Relaxed surfaces of Ag2SnTeS2 (Imm2)

Miller indices refer to the conventional cell with roughly a = 4.4 Å, b = 12.6 Å, c = 6.1 Å. A slab's termination, or an adsorbate's site, needn't be the most stable one. Unless it was free, the lattice is the bulk crystal's, which may come from another functional.

A (010) slab (8 Ag, 8 S, 4 Sn and 4 Te atoms), relaxed in r2SCAN+rVV10 with the first 8 atoms held:
24
Lattice="4.295 0 0 0 6.0525 0 0 0 37.473" pbc="T T F"
Sn 0 0.5 15.65
Te 2.148 4.745 15.65
S 0 1.731 17.7
Ag 2.148 3.026 17.927
Ag 0 0 19.546
S 2.148 4.757 19.773
Te 0 1.719 21.823
Sn 2.148 3.526 21.823
S 2.148 4.673 7.312
Ag 0 5.769 7.789
Sn 2.148 3.553 9.404
Te 0 1.767 9.583
S 2.148 4.757 11.487
Ag 0 5.996 11.821
Ag 2.148 3.043 13.346
S 0 1.736 13.605
S 2.148 4.762 23.868
Ag 0 0.016 24.127
Ag 2.148 2.97 25.652
S 0 1.731 25.987
Te 2.148 4.793 27.89
Sn 0 0.527 28.069
Ag 2.148 2.743 29.684
S 0 1.646 30.161
